Relaxed surfaces of Mo8B3 (P4)

Miller indices refer to the conventional cell with roughly a = 5.5 Å, c = 4.7 Å. A slab's termination, or an adsorbate's site, needn't be the most stable one. Unless it was free, the lattice is the bulk crystal's, which may come from another functional.

A (001) slab (9 B and 24 Mo atoms), relaxed in r2SCAN with the first 11 atoms held:
33
Lattice="5.4922 0 0 0 5.4922 0 0 0 27.5014" pbc="T T F"
B 0 0 12.045
Mo 1.859 0.982 13.037
Mo 4.51 1.859 13.037
Mo 0.982 3.633 13.037
Mo 3.633 4.51 13.037
B 0 0 14.086
B 2.746 2.746 14.311
Mo 3.711 0.939 15.457
Mo 0.939 1.781 15.457
Mo 4.554 3.711 15.457
Mo 1.781 4.554 15.457
B 0 0 7.626
Mo 1.845 0.965 8.339
Mo 4.527 1.845 8.339
Mo 0.965 3.648 8.339
Mo 3.648 4.527 8.339
B 0 0 9.462
B 2.746 2.746 9.597
Mo 3.705 0.948 10.697
Mo 0.948 1.787 10.697
Mo 4.544 3.705 10.697
Mo 1.787 4.544 10.697
B 0 0 16.802
Mo 1.858 1.003 17.802
Mo 4.489 1.858 17.802
Mo 1.003 3.635 17.802
Mo 3.635 4.489 17.802
B 0 0 18.776
B 2.746 2.746 19.2
Mo 3.763 0.823 20.115
Mo 0.823 1.73 20.115
Mo 4.669 3.763 20.115
Mo 1.73 4.669 20.115

A (001) slab (18 B and 48 Mo atoms), relaxed in r2SCAN with the first 24 atoms held:
66
Lattice="5.4922 0 0 0 10.9844 0 0 0 28.8443" pbc="T T F"
B 0 0 12.045
B 0 5.492 12.045
Mo 1.859 0.982 13.037
Mo 4.51 1.859 13.037
Mo 0.982 3.633 13.037
Mo 3.633 4.51 13.037
Mo 1.859 6.475 13.037
Mo 4.51 7.351 13.037
Mo 0.982 9.126 13.037
Mo 3.633 10.002 13.037
B 0 0 14.086
B 0 5.492 14.086
B 2.746 2.746 14.311
B 2.746 8.238 14.311
Mo 3.711 0.939 15.457
Mo 0.939 1.781 15.457
Mo 4.554 3.711 15.457
Mo 1.781 4.554 15.457
Mo 3.711 6.431 15.457
Mo 0.939 7.273 15.457
Mo 4.554 9.203 15.457
Mo 1.781 10.046 15.457
B 0 0 16.8
B 0 5.492 16.8
B 0 0 7.619
Mo 1.834 0.975 8.338
Mo 4.534 1.859 8.33
Mo 0.958 9.125 8.33
Mo 3.659 10.01 8.338
Mo 1.002 3.629 8.39
Mo 3.617 4.476 8.37
Mo 1.876 6.508 8.37
Mo 4.491 7.355 8.39
B 0 5.492 9.305
B 0 0 9.458
B 2.747 2.748 9.605
B 2.745 8.236 9.605
Mo 3.707 0.95 10.696
Mo 0.944 1.787 10.693
Mo 4.546 3.724 10.691
Mo 1.763 4.562 10.687
Mo 3.729 6.423 10.687
Mo 0.946 7.261 10.691
Mo 4.548 9.197 10.693
Mo 1.785 10.034 10.696
Mo 1.855 0.982 17.78
Mo 4.513 1.852 17.79
Mo 0.982 3.66 17.826
Mo 3.655 4.499 17.824
Mo 1.837 6.486 17.824
Mo 4.51 7.324 17.826
Mo 0.98 9.132 17.79
Mo 3.637 10.002 17.78
B 0 0 18.773
B 0 5.492 18.96
B 2.733 2.679 19.077
B 2.759 8.306 19.077
Mo 3.82 0.829 20.125
Mo 0.891 1.723 20.104
Mo 4.601 9.261 20.104
Mo 1.672 10.155 20.125
Mo 4.557 3.66 20.157
Mo 1.841 4.545 20.152
Mo 3.651 6.439 20.152
Mo 0.935 7.325 20.157
B 0 5.492 20.869

A (100) slab (12 B and 32 Mo atoms), relaxed in r2SCAN:
44
Lattice="4.7548 0 0 0 10.9844 0 0 0 25.5644" pbc="T T F"
B 1.227 8.218 7.665
Mo 0.073 6.397 8.219
Mo 4.725 0.91 8.308
Mo 2.305 10.058 8.31
Mo 2.415 4.56 8.391
Mo 2.367 1.808 9.116
Mo 0.023 3.596 9.079
Mo 2.469 7.208 9.11
Mo 4.65 9.166 9.075
B 3.799 5.472 10.043
B 3.667 0.017 10.068
B 1.046 5.477 10.07
B 1.024 10.98 10.08
Mo 2.361 9.183 10.93
Mo 4.722 1.857 10.999
Mo 2.423 3.711 10.953
Mo 0.039 7.347 10.979
Mo 2.382 0.932 11.837
Mo 2.434 6.433 11.836
Mo 0 4.507 11.906
Mo 4.712 10.002 11.904
B 1.25 2.743 12.774
B 1.25 8.242 12.79
Mo 4.712 0.982 13.661
Mo 2.434 4.551 13.728
Mo 0 6.478 13.658
Mo 2.382 10.052 13.727
Mo 2.361 1.801 14.634
Mo 0.039 3.637 14.585
Mo 2.423 7.273 14.611
Mo 4.722 9.127 14.565
B 1.024 0.004 15.484
B 1.046 5.508 15.494
B 3.799 5.512 15.521
B 3.667 10.968 15.497
Mo 2.367 9.176 16.448
Mo 4.65 1.818 16.49
Mo 2.469 3.776 16.455
Mo 0.023 7.388 16.486
Mo 2.415 6.424 17.173
Mo 2.305 0.926 17.255
Mo 0.073 4.587 17.345
Mo 4.725 10.074 17.256
B 1.227 2.766 17.899

A (101) slab (9 B and 24 Mo atoms), relaxed in r2SCAN with the first 11 atoms held:
33
Lattice="5.4922 0 0 0 7.2645 0 0 0 24.2029" pbc="T T F"
Mo 4.51 0.352 10.885
Mo 1.781 3.973 10.95
B 2.746 1.857 11.267
B 0 5.562 11.351
Mo 4.554 3.336 11.502
Mo 1.859 6.954 11.458
Mo 3.633 5.469 12.744
Mo 0.939 1.877 12.765
B 0 6.898 12.894
Mo 3.711 1.24 13.316
Mo 0.982 4.806 13.318
Mo 1.722 0.892 7.543
Mo 4.54 4.663 7.509
B 2.738 6.055 7.684
B 0.003 2.527 7.818
Mo 1.819 3.87 7.927
Mo 4.448 0.262 7.97
Mo 3.613 2.393 9.079
Mo 0.923 6.069 9.078
B 0.032 3.766 9.351
Mo 0.997 1.683 9.732
Mo 3.727 5.348 9.761
Mo 4.513 3.458 14.43
Mo 1.778 7.114 14.566
B 2.726 4.976 14.831
B 5.468 1.415 14.916
Mo 1.875 2.783 15.12
Mo 4.587 6.378 15.134
Mo 3.677 1.328 16.298
Mo 0.949 5 16.297
B 5.474 2.689 16.406
Mo 3.7 4.169 16.693
Mo 0.959 0.582 16.755

A (102) slab (15 B and 40 Mo atoms), relaxed in r2SCAN with the first 21 atoms held:
55
Lattice="5.4922 0 0 0 11.9693 0 0 0 25.0766" pbc="T T F"
B 0 8.416 10.665
Mo 4.51 10.516 10.837
Mo 0.939 4.477 10.907
Mo 3.711 3.703 11.241
Mo 1.859 9.712 11.185
B 2.746 11.836 11.654
Mo 1.781 1.981 11.987
Mo 3.633 7.909 11.966
Mo 4.554 1.208 12.322
Mo 0.982 7.104 12.314
B 0 9.227 12.538
B 0 3.376 12.847
Mo 4.51 5.476 13.019
Mo 0.939 11.406 13.088
Mo 1.859 4.672 13.367
Mo 3.711 10.633 13.423
B 2.746 6.796 13.835
Mo 3.633 2.868 14.148
Mo 1.781 8.91 14.169
Mo 0.982 2.064 14.496
Mo 4.554 8.137 14.503
Mo 1.788 0.222 7.809
Mo 3.659 6.148 7.838
Mo 0.98 5.301 8.086
Mo 4.543 11.389 8.061
B 5.489 7.365 8.379
B 0 1.553 8.535
Mo 4.493 3.663 8.703
Mo 0.885 9.547 8.757
Mo 1.781 2.838 8.976
Mo 3.801 8.738 9.017
B 2.733 10.795 9.245
B 2.73 4.924 9.523
Mo 3.634 1.065 9.764
Mo 1.817 7.061 9.779
Mo 0.956 0.216 10.154
Mo 4.536 6.216 10.213
B 0.003 2.341 10.373
B 0.002 4.204 14.737
B 0.004 10.275 15.046
Mo 4.502 0.418 15.169
Mo 0.941 6.404 15.218
Mo 3.632 5.565 15.626
Mo 1.87 11.555 15.589
B 2.741 1.769 16.018
Mo 1.679 3.838 16.367
Mo 3.712 9.752 16.383
Mo 4.585 3.035 16.62
Mo 1.109 8.91 16.653
B 5.483 11.059 16.805
B 5.434 5.213 16.984
Mo 4.385 7.319 17.198
Mo 0.902 1.24 17.278
Mo 3.69 0.425 17.543
Mo 1.728 6.467 17.524

A (211) slab (15 B and 40 Mo atoms), relaxed in r2SCAN with the first 16 atoms held:
55
Lattice="7.2645 0 0 1.0402 9.0474 0 0 0 24.2967" pbc="T T F"
Mo 7.575 2.985 10.294
Mo 8.08 7.512 10.36
B 3.479 0.141 10.46
B 1.702 1.771 11.706
B 2.295 6.228 11.654
Mo 5.387 3.464 11.818
Mo 5.948 7.941 11.846
Mo 2.458 3.931 12.119
Mo 2.912 8.442 12.132
Mo 6.912 0.804 12.203
Mo 7.443 5.39 12.229
Mo 3.928 1.321 12.543
Mo 4.462 5.842 12.476
B 0.367 2.998 12.642
B 5.408 0.037 13.837
B 5.855 4.628 13.888
B 1.389 0.377 7.441
B 1.773 5.059 7.441
Mo 5.196 2.217 7.652
Mo 5.55 6.792 7.678
Mo 2.607 7.191 7.727
Mo 1.791 2.683 7.813
Mo 6.882 4.271 7.888
B 7.825 6.301 7.9
Mo 7.538 8.69 7.958
Mo 3.504 0.222 8.121
Mo 3.918 4.575 8.116
B 5.397 3.42 9.515
B 5.872 7.989 9.553
Mo 1.24 0.566 9.689
Mo 1.825 5.079 9.719
Mo 5.56 1.098 9.97
Mo 3.246 2.556 9.965
Mo 6.066 5.614 9.956
Mo 3.761 7.051 9.96
Mo 1.797 1.753 14.047
Mo 2.264 6.304 14.028
Mo 6.056 2.226 14.334
Mo 3.748 3.661 14.381
Mo 6.615 6.767 14.365
Mo 4.279 8.229 14.442
Mo 1.364 8.682 14.54
B 4.504 5.844 14.757
Mo 0.802 4.184 14.858
B 2.242 2.873 16.051
Mo 5.442 0.15 16.177
Mo 5.787 4.546 16.164
Mo 2.857 5.181 16.385
B 2.626 7.543 16.379
Mo 2.454 0.567 16.456
Mo 7.406 1.974 16.526
Mo 7.852 6.634 16.532
Mo 4.403 2.457 16.624
Mo 4.875 6.989 16.669
B 1.39 8.746 16.825

A (112) slab (18 B and 48 Mo atoms), relaxed in r2SCAN with the first 24 atoms held:
66
Lattice="7.7671 0 0 0 9.107 0 0 0 26.794" pbc="T T F"
Mo 1.875 8.796 11.345
Mo 1.923 4.244 11.394
Mo 5.844 3.227 12.016
Mo 5.893 7.739 11.992
Mo 0.62 6.668 12.647
B 3.884 8.815 12.563
Mo 0.596 2.095 12.709
Mo 3.288 2.063 12.728
Mo 3.264 6.554 12.718
B 0 4.437 12.85
B 0 8.932 12.755
Mo 5.807 0.931 13.421
Mo 5.758 5.483 13.373
Mo 2.009 4.426 14.02
Mo 1.96 9.022 14.043
B 0 5.502 14.591
Mo 7.147 3.241 14.745
Mo 4.503 3.356 14.675
Mo 4.479 7.89 14.736
B 3.884 5.62 14.783
Mo 7.171 7.858 14.756
B 3.884 1.124 14.878
Mo 1.875 2.171 15.401
Mo 1.923 6.726 15.449
Mo 1.986 6.308 7.589
Mo 5.82 0.832 8.142
Mo 5.784 5.305 8.127
Mo 0.558 4.252 8.609
Mo 3.28 4.313 8.739
B 7.729 6.479 8.668
Mo 3.313 8.646 8.721
Mo 0.564 8.721 8.708
B 3.928 6.51 8.802
B 7.758 1.967 8.863
Mo 5.793 3.032 9.335
Mo 5.877 7.642 9.346
Mo 2.042 1.95 9.792
Mo 1.883 6.527 10.046
B 0.043 2.979 10.52
Mo 4.5 0.853 10.607
Mo 7.176 0.75 10.717
B 3.86 3.11 10.697
Mo 7.174 5.325 10.697
B 3.891 7.676 10.731
Mo 4.501 5.37 10.766
Mo 5.835 1.106 16.077
Mo 5.841 5.675 16.079
Mo 0.615 0.02 16.648
Mo 0.602 4.573 16.729
B 3.883 2.313 16.773
B 7.76 2.263 16.759
Mo 3.309 4.618 16.795
B 7.743 6.915 16.85
Mo 3.236 9.078 16.753
Mo 5.94 3.372 17.586
Mo 5.725 7.932 17.593
Mo 1.988 6.808 18.028
Mo 1.882 2.396 18.095
B 3.919 3.272 18.459
B 0.019 7.88 18.513
Mo 7.113 1.045 18.642
Mo 7.082 5.692 18.617
Mo 4.446 1.13 18.742
Mo 4.513 5.754 18.674
B 3.806 7.983 18.762
Mo 1.877 0.103 19.147
